Relaxed structures: amorphous Ni43Au40P17

A learned potential made each cell by melting and quenching, and DFT then relaxed it at 0 K.

A cell of the glass, with its volume free (Au39Ni42P17), relaxed in r2SCAN:
98
Lattice="11.1689 0 0 0 11.1689 0 0 0 11.1689" pbc="T T T"
Au 8.002 5.781 0.364
P 2.626 9.079 0.626
P 3.412 5.908 0.743
Au 9.098 8.306 0.81
Au 8.636 1.771 1.07
Ni 0.558 8.412 1.148
Au 1.127 1.591 1.179
Ni 5.522 5.894 1.237
Au 3.671 2.94 1.307
Au 10.395 10.695 1.272
Au 6.546 3.538 1.368
Ni 1.455 6.168 1.698
Au 6.459 8.295 1.651
P 0.576 4.175 1.825
Au 5.775 0.894 1.891
Ni 10.119 5.798 1.869
Ni 4.224 9.793 1.941
Ni 1.769 10.368 2.134
Au 7.915 10.417 2.5
Ni 3.621 5.358 2.885
Ni 7.603 5.475 2.929
Ni 3.208 0.946 2.997
P 0.022 7.295 2.98
Au 9.726 3.517 3.154
P 5.606 6.461 3.316
Ni 1.528 2.972 3.418
Au 2.753 8.014 3.363
Au 0.083 0.815 3.628
Au 8.76 7.804 3.627
Ni 0.102 9.316 3.569
P 3.803 3.019 3.699
Ni 0.655 5.284 3.842
Au 7.783 1.639 3.928
Ni 5.614 4.259 3.925
P 4.533 10.666 3.948
Ni 5.406 8.608 3.996
Ni 5.208 1.563 4.469
P 7.676 3.995 4.533
Au 2.139 10.408 4.837
Au 9.334 10.436 4.874
Ni 2.823 4.345 5.084
Ni 6.815 6.523 5.117
Ni 4.276 6.59 5.065
Ni 0.181 7.305 5.152
P 2.115 6.365 5.292
Ni 2.74 1.81 5.364
Au 6.719 10.595 5.375
Au 9.37 5.567 5.462
P 0.92 3.056 5.566
Au 9.91 1.951 5.813
Ni 4.318 11.058 6.165
Ni 0.692 5.036 6.341
Au 4.986 3.428 6.36
Au 8.343 8.229 6.415
Ni 5.595 8.411 6.38
Ni 2.549 8.172 6.521
Au 0.097 9.44 6.481
Au 7.735 3.709 6.923
P 5.532 6.313 6.862
Ni 0.883 1.229 7.205
Ni 3.264 5.768 7.211
Ni 2.299 3.327 7.372
P 3.108 1.259 7.461
Au 6.515 1.294 7.552
Au 10.556 6.853 7.618
P 4.191 9.41 7.621
Ni 2.255 10.42 7.634
Au 9.247 0.076 7.745
Au 10.776 3.457 8.174
Au 6.81 9.721 8.321
Ni 7.033 6.951 8.436
Ni 5.346 4.947 8.47
P 2.42 7.357 8.568
Ni 4.644 7.498 8.583
Ni 4.519 0.07 8.719
Ni 4.255 2.569 8.757
Ni 1.33 5.493 8.785
P 0.391 10.858 8.78
Au 8.78 5.173 8.993
Ni 0.737 8.693 8.998
P 3.182 4.396 9.097
Au 9.122 8.499 9.224
Au 8.467 2.397 9.335
Au 1.648 2.259 9.747
Ni 3.21 9.24 9.657
Ni 10.582 1.003 10.169
P 5.895 6.251 10.188
Au 6.019 1.781 10.393
Au 10.778 6.539 10.53
Au 8.33 10.829 10.49
Ni 4.65 4.4 10.694
Ni 2.08 7.221 10.715
Au 5.706 10.038 10.841
Ni 1.231 10.464 10.775
Au 10.393 3.635 11.027
Au 3.511 0.577 11.072
Ni 1.948 4.525 11.076
Ni 4.47 7.74 11.151

A cell of the glass, with its volume free (Au41Ni44P17), relaxed in r2SCAN:
102
Lattice="11.3351 0 0 0 11.3351 0 0 0 11.3351" pbc="T T T"
Au 3.55 4.323 0.364
Au 6.184 4.986 0.442
Au 8.88 4.024 0.527
Au 8.37 6.746 0.517
Au 11.136 7.026 0.569
Ni 0.887 0.216 0.742
Ni 2.467 9.399 0.665
Ni 9.876 10.549 0.866
Ni 5.14 10.672 1.041
P 2.295 1.901 1.195
Ni 4.446 1.926 1.387
Au 2.492 6.74 1.505
Ni 5.047 7.508 1.464
P 0.347 9.305 1.473
P 7.361 10.73 1.587
Ni 8.391 1.397 1.74
P 10.537 1.022 1.876
Au 1.366 4.08 2.066
Ni 8.535 8.962 2.222
Ni 2.992 0.059 2.312
P 3.982 9.317 2.272
Ni 6.34 3.086 2.427
P 7.023 7.408 2.402
Au 10.275 5.481 2.745
P 8.492 3.355 2.842
Au 4.603 5.232 2.833
Ni 6.047 0.646 2.919
Ni 7.363 5.254 2.926
Ni 1.008 1.537 2.969
Ni 6.084 9.354 3
Ni 10.969 8.012 3.072
Ni 1.859 9.187 3.094
Ni 10.986 10.613 3.236
P 4.524 2.542 3.509
Ni 9.923 1.836 3.746
Ni 3.744 7.662 3.659
Ni 8.365 10.948 3.81
Ni 8.572 7.081 4.037
Au 1.46 6.125 4.051
P 9.476 9.064 4.217
P 1.721 11.06 4.153
Ni 7.593 2.025 4.326
Ni 2.943 3.814 4.306
Ni 6.008 7.009 4.253
Ni 4.087 10.439 4.256
Ni 2.964 1.44 4.585
Au 0.279 3.536 4.62
Ni 8.994 4.274 4.731
P 6.216 10.759 4.75
Ni 5.833 3.927 4.896
Ni 5.335 1.413 5.217
P 7.362 5.618 5.187
Ni 7.333 8.976 5.282
Ni 0.362 0.953 5.428
P 9.515 0.688 5.528
Au 3.99 5.816 5.644
Au 10.654 7.337 5.626
Au 1.978 8.358 5.566
Au 4.74 8.549 5.936
Ni 9.398 9.971 6.147
Ni 7.442 0.409 6.225
Ni 2.407 10.964 6.214
P 6.883 2.591 6.294
Ni 9.057 2.52 6.55
Au 1.795 4.473 6.64
Ni 6.31 6.66 6.737
Au 3.601 2.416 6.902
Au 10.282 4.894 6.896
Ni 7.501 4.495 7.027
Au 4.886 11.089 7.16
Au 8.546 7.808 7.422
P 1.095 0.77 7.471
Au 0.222 9.479 7.544
Ni 10.261 0.436 7.66
Au 0.936 6.823 7.785
Au 5.024 4.696 8.03
Au 3.015 8.988 8.133
Au 7.903 10.449 8.324
Au 0.199 2.855 8.374
Au 5.815 8.559 8.452
Au 6.939 1.843 8.573
Ni 2.897 0.541 8.668
Au 8.897 3.689 9.112
Au 2.485 4.788 9.233
Au 7.174 6.044 9.255
Au 10.003 6.282 9.361
Ni 0.587 0.379 9.549
Au 4.314 2.525 9.681
P 9.897 10.993 9.852
Au 5.446 11.209 9.868
P 2.225 10.283 10.013
Au 4.599 6.68 10.214
Au 1.971 7.411 10.207
Au 9.154 8.729 10.196
Ni 1.779 2.395 10.539
Ni 0.277 9.495 10.62
Au 0.202 4.493 10.846
Au 10.335 1.951 10.903
Ni 7.906 11.257 10.87
Ni 3.262 0.429 11.143
Au 6.439 8.824 11.056
Au 6.651 2.246 11.278

A cell of the glass, with its volume free (Au39Ni42P17), relaxed in r2SCAN:
98
Lattice="11.1668 0 0 0 11.1668 0 0 0 11.1668" pbc="T T T"
Au 11.043 10.343 0.138
Au 7.011 4.209 0.227
Au 2.288 5.474 0.191
P 10.661 2.778 0.481
P 2.857 1.399 0.801
Au 1.503 8.146 0.838
Au 10.741 5.48 0.867
Ni 1.495 3.142 1.176
Au 4.245 9.196 1.183
Ni 6.408 10.698 1.23
Ni 6.36 1.952 1.351
Au 4.773 5.353 1.362
Ni 8.774 2.913 1.525
Au 9.898 8.177 1.515
P 8.248 0.697 1.574
Ni 10.442 1.085 1.932
Ni 3.859 3.02 1.925
Au 7.029 8.361 2.077
Au 8.365 5.893 2.181
Au 1.767 10.904 2.203
Ni 4.323 0.582 2.281
Au 3.169 7.129 2.675
Ni 10.885 3.582 2.831
Ni 6.725 4.002 2.825
P 2.04 3.567 3.127
Au 0.333 6.733 3.244
P 5.414 2.306 3.291
Ni 7.574 1.75 3.422
Au 10.546 10.159 3.444
Ni 8.005 10.518 3.438
P 8.807 3.67 3.615
Au 5.809 6.312 3.641
Au 5.42 9.841 3.799
Ni 3.518 4.978 3.944
Ni 1.137 1.746 4.044
Au 8.806 7.837 4.138
Au 1.731 8.89 4.285
Ni 9.869 1.716 4.351
Ni 3.533 2.512 4.398
Au 3.192 0.047 4.712
Ni 7.815 5.236 4.867
Ni 5.56 3.838 4.988
Ni 5.744 1.123 5.084
Ni 1.445 4.036 5.13
P 7.918 0.64 5.316
Ni 10.151 4.198 5.313
Au 4.061 7.651 5.251
P 0.395 5.931 5.448
Ni 7.943 2.895 5.542
Au 0.617 11.003 5.891
P 0.07 2.346 5.972
P 3.521 4.056 5.979
Au 6.786 7.361 5.993
Au 9.337 9.667 6.041
Ni 2.367 5.972 6.442
Au 9.407 6.464 6.588
Au 6.454 10.076 6.582
Ni 2.29 2.21 6.653
P 6.884 4.395 6.702
Ni 9.469 1.194 6.793
Au 0.517 8.054 6.831
Ni 4.914 5.568 6.911
Au 2.931 9.433 6.927
Ni 5.064 3.036 7.217
Au 4.372 0.605 7.297
Ni 6.976 1.467 7.292
Ni 9.08 3.913 7.548
Ni 0.502 3.97 7.46
Ni 3.002 4.22 8.139
Au 5.178 8.044 8.107
Au 8.103 8.399 8.244
P 3.307 6.427 8.378
Au 1.809 0.238 8.488
Au 10.359 10.348 8.564
Ni 10.772 1.909 8.734
P 8.576 1.967 8.704
Ni 6.92 3.727 8.746
P 1.738 2.588 8.81
Ni 1.181 6.17 8.781
Ni 7.877 10.988 8.814
P 10.354 5.167 8.874
P 5.054 2.631 9.345
Au 1.51 8.845 9.37
Au 8.045 5.98 9.588
Au 4.051 10.092 9.655
Au 4.918 5.144 9.765
Au 10.299 7.565 9.928
Ni 9.28 3.595 10.084
Ni 0.592 3.954 10.059
Ni 6.981 1.745 10.169
Ni 3.505 7.48 10.23
P 6.256 10.843 10.222
Ni 3.151 3.027 10.426
Ni 1.036 1.426 10.704
Ni 9.365 1.119 10.778
Au 8.212 9.361 10.847
Ni 4.738 1.145 10.945
Au 6.055 7.429 10.854

A cell of the glass, with its volume free (Au41Ni44P17), relaxed in r2SCAN:
102
Lattice="11.3006 0 0 0 11.3006 0 0 0 11.3006" pbc="T T T"
Au 8.919 5.915 0.239
Ni 4.433 8.607 0.243
Au 1.393 4.37 0.424
Au 4.204 4.216 0.453
Ni 10.134 0.385 0.598
Ni 1.832 1.851 0.735
Ni 2.642 10.476 0.667
Ni 6.677 0.508 0.752
Ni 0.263 9.579 0.85
Ni 9.05 9.383 1.014
P 4.877 10.649 1.102
Ni 6.232 5.897 1.231
Au 10.688 2.815 1.541
P 7.229 3.941 1.455
P 0.861 0.224 1.599
P 4.289 6.977 1.722
Au 11.259 6.118 1.956
P 8.311 11.141 2.042
Ni 1.964 7.967 2.053
Ni 6.716 9.586 2.133
Ni 8.17 2.097 2.259
Au 5.519 2.386 2.283
Ni 2.699 5.706 2.388
Ni 3.376 0.665 2.514
Au 8.15 7.335 2.517
Ni 4.094 9.226 2.562
Au 2.877 3.222 2.861
Ni 10.336 11.067 2.93
Au 9.052 4.679 2.982
Au 10.711 8.559 3.114
Ni 1.604 10.35 3.3
Ni 0.977 1.497 3.38
Au 5.186 4.937 3.409
Ni 5.534 11.259 3.354
Au 0.479 4.083 4.015
Ni 4.084 7.287 4.022
Ni 1.177 6.713 4.119
P 5.641 9.111 4.11
Ni 8.035 0.021 4.168
P 2.254 8.528 4.217
Au 9.84 1.926 4.257
Ni 7.73 8.922 4.434
P 2.47 0.646 4.68
Ni 4.347 1.893 4.718
Au 7.378 3.346 4.76
Ni 2.888 5.084 4.825
Ni 3.709 10.134 4.799
P 6.402 1.223 4.851
Au 9.844 6.657 4.906
Au 7.138 6.116 5.054
Au 10.029 10.098 5.359
Ni 2.187 2.767 5.567
Ni 5.96 10.599 5.82
Ni 5.198 4.212 5.918
Ni 1.535 9.894 5.867
P 4.41 6.201 5.954
Ni 5.638 8.036 5.989
Au 0.369 0.948 6.136
Au 9.765 3.964 6.057
Ni 2.615 7.508 6.14
Au 0.738 5.636 6.412
Ni 3.285 0.687 6.788
Au 8.259 8.246 6.773
Ni 5.765 1.75 6.869
P 3.849 2.827 6.936
Au 8.099 0.021 7.042
Au 10.973 8.151 7.164
Ni 3.93 9.514 7.198
Ni 3.03 4.821 7.288
Au 7.32 3.896 7.594
Au 0.592 3.262 7.731
P 1.911 8.89 7.739
P 5.098 11.223 7.862
Au 9.585 5.786 8.044
Ni 4.305 7.031 7.986
Ni 6.361 9.431 8.007
Au 9.348 2.145 8.244
Au 10.608 10.891 8.207
Au 6.896 6.528 8.435
Ni 4.888 3.889 8.617
Ni 1.848 6.807 8.553
Au 2.511 0.091 9.327
P 3.424 5.475 9.339
Au 6.355 1.668 9.414
Au 2.628 2.951 9.536
Au 9.199 8.029 9.52
P 5.267 8.372 9.47
Ni 3.131 8.798 9.501
Ni 0.656 9.108 9.587
Au 0.241 1.552 10.019
Ni 5.131 10.549 9.975
Au 7.81 10.555 9.97
Au 10.399 4.102 10.081
Au 6.809 4.353 10.349
Ni 5.099 6.394 10.362
Au 0.147 6.614 10.479
P 10.185 10.045 10.49
Au 8.574 2.162 10.973
Au 4.225 1.45 11.218
Ni 2.78 6.558 11.223
Au 7.022 8.074 11.293
P 1.933 8.541 11.263

A cell of the glass, with its volume free (Au39Ni42P17), relaxed in r2SCAN:
98
Lattice="11.1403 0 0 0 11.1403 0 0 0 11.1403" pbc="T T T"
Au 8.091 1.303 0.045
Ni 8.894 5.365 0.073
Au 3.765 2.792 0.331
Ni 4.233 7.342 0.307
Ni 9.109 9.898 0.399
P 10.905 11.116 0.464
Ni 0.2 8.737 0.569
Ni 1.489 1.52 0.734
P 9.952 3.605 0.871
Au 2.62 5.366 1.313
Au 3.301 10.835 1.313
Ni 7.843 3.592 1.402
Ni 8.983 7.513 1.641
Ni 2.35 7.938 1.672
Ni 0.282 6.451 1.817
Ni 10.165 1.645 1.869
Au 5.325 4.676 1.902
P 7.597 5.774 1.875
P 7.802 9.406 2.044
Ni 5.768 10.203 2.032
Au 5.979 1.806 2.099
Ni 0.631 3.817 2.107
Ni 6.402 7.676 2.093
P 4.343 8.561 2.243
Ni 0.85 10.784 2.344
Ni 8.08 0.334 2.521
Ni 9.539 4.99 2.652
P 0.64 8.503 2.817
Ni 9.833 9.59 2.826
P 1.036 1.793 2.874
Au 3.178 3.038 3.029
Ni 2.791 9.291 3.73
Au 4.111 0.509 3.833
Au 8.386 2.78 3.777
P 0.303 5.24 3.871
Ni 6.848 5.697 3.865
Ni 10.412 7.234 3.954
Ni 1.701 6.926 4.055
Au 3.844 5.509 4.176
Au 10.115 0.646 4.273
Au 8.036 8.052 4.336
Au 5.74 3.399 4.459
Au 5.148 7.899 4.463
Au 6.546 10.5 4.485
Ni 0.849 3.187 4.587
Ni 1.639 0.803 4.691
Ni 0.411 9.536 4.667
Au 9.102 5.44 5.263
P 2.176 10.054 5.713
Au 3.245 3.37 5.923
Ni 1.315 5.273 5.941
Au 7.982 1.129 6.015
Ni 4.259 9.795 6.044
Au 9.377 9.83 6.028
Au 5.257 1.34 6.206
Au 3.221 7.128 6.342
Au 10.038 3.074 6.402
Au 6.703 6.561 6.359
Au 0.289 7.691 6.449
P 1.106 2.04 6.531
Au 7.31 3.778 6.742
Ni 0.479 11.06 6.732
Ni 2.841 0.677 6.921
Au 6.722 9.341 6.968
Au 4.881 4.899 7.614
Au 8.951 7.812 7.761
Ni 2.32 9.419 7.855
Ni 1.509 3.638 8.002
Au 10.444 5.4 7.999
P 4.478 8.778 7.965
P 1.766 5.817 8.059
Au 9.744 0.913 8.234
Ni 4.941 10.927 8.251
Au 6.873 1.546 8.591
Au 4.118 2.459 8.649
Ni 1.177 1.312 8.782
Au 7.702 5.681 8.847
Au 10.922 9.569 8.759
Ni 5.746 7.316 8.855
P 2.975 0.142 9.044
Ni 3.229 7.181 9.046
Au 8.981 3.368 9.189
Au 8.044 10.162 9.244
Ni 0.736 7.25 9.405
Ni 2.782 4.773 9.816
P 4.747 5.747 10.001
Ni 3.856 9.523 9.993
P 1.485 2.994 10.177
Ni 8.627 7.738 10.322
Au 6.24 3.626 10.428
Ni 1.538 10.466 10.456
Ni 10.637 2.014 10.59
Ni 0.214 4.735 10.723
P 2.209 8.296 10.692
Au 5.431 0.457 10.821
Au 6.306 8.907 10.865
P 10.454 6.833 11.011
Ni 6.539 6.254 11.13

A cell of the glass, with its volume free (Au41Ni44P17), relaxed in r2SCAN:
102
Lattice="11.3032 0 0 0 11.3032 0 0 0 11.3032" pbc="T T T"
Au 1.28 3.023 0.223
Ni 1.016 7.294 0.244
P 0.588 10.979 0.405
Ni 7.382 8.386 0.639
Ni 2.133 9.476 0.607
Ni 2.496 0.703 0.759
Ni 7.258 5.716 0.789
Ni 10.752 9.113 0.958
Ni 8.199 1.323 1.119
Au 4.571 2.374 1.133
Au 5.979 11.233 1.191
Ni 4.407 8.876 1.371
Ni 9.651 4.925 1.591
Ni 11.234 1.313 1.688
Au 0.985 5.233 1.721
Au 3.721 5.998 1.676
P 9.522 2.803 1.911
Au 8.561 10.282 2.071
Au 7.026 3.429 2.158
Au 9.152 7.518 2.394
Au 6.105 7.141 2.618
Au 2.289 2.501 2.81
Au 1.002 7.958 2.784
Au 2.697 10.447 3.01
Ni 11.074 3.372 3.246
Au 11.199 10.475 3.232
Ni 7.11 1.003 3.353
Au 4.685 4.072 3.376
Au 4.576 1.082 3.649
Ni 9.544 1.411 3.61
Au 6.052 9.803 3.582
Au 8.002 5.38 3.827
Au 3.642 8.037 3.862
Au 10.819 5.796 3.966
P 0.358 1.428 4.082
Au 2.461 5.46 4.218
P 7.986 2.251 4.826
Au 8.651 10.576 4.791
Au 7.681 7.904 4.944
Au 10.468 8.432 4.969
Au 5.148 6.186 5.147
Ni 9.542 3.736 5.271
Au 0.964 3.515 5.591
Au 4.186 10.288 5.577
Au 1.842 0.557 5.74
Au 3.759 2.842 5.729
Au 6.438 3.9 5.74
Au 1.729 8.997 5.749
Au 6.177 0.885 6.004
Ni 10.604 1.507 6.109
Ni 9.602 6.302 6.191
Au 0.861 6.302 6.351
Au 5.674 8.265 6.842
P 9.326 0.041 7.043
Ni 8.272 2.376 6.961
Ni 7.781 9.689 7.052
P 8.735 4.586 7.174
Ni 7.401 6.332 7.22
Au 3.299 7.038 7.204
P 9.051 7.984 7.515
Au 3.853 0.862 7.631
Ni 10.923 4.423 7.656
Au 2.5 4.32 7.772
Ni 11.242 8.212 7.841
Ni 0.221 11.016 7.776
Ni 1.278 2.044 7.886
Au 5.145 5.124 7.895
P 1.792 9.595 8.192
Ni 7.489 0.478 8.346
Ni 4.012 9.548 8.381
P 6.222 9.993 8.614
Au 6.036 2.613 8.658
Ni 9.834 1.299 8.755
Ni 9.493 6.216 8.778
Ni 9.527 9.9 8.768
Ni 9 3.601 9.045
P 11.227 2.994 9.223
Ni 2.057 7.761 9.337
Ni 7.66 8.191 9.266
Ni 7.22 5.45 9.477
Ni 4.435 6.997 9.63
P 0.012 7.057 9.679
Ni 2.535 11.071 9.671
Ni 5.194 0.245 9.807
Au 3.393 2.386 9.855
Ni 0.558 1.024 10.009
Ni 0.381 9.556 9.973
P 8.198 1.358 10.222
Au 2.449 5.233 10.346
Ni 11.055 4.943 10.368
Ni 5.469 9.084 10.444
Ni 7.505 10.555 10.482
P 6.333 7.03 10.633
Au 5.099 4.517 10.812
P 8.866 4.91 10.837
P 9.133 9.13 10.805
Ni 7.358 3.232 10.879
Ni 9.824 11.219 11.017
Ni 9.928 2.627 11.082
Ni 9.653 7.027 11.167
P 3.22 7.628 11.292
P 3.956 10.559 11.291
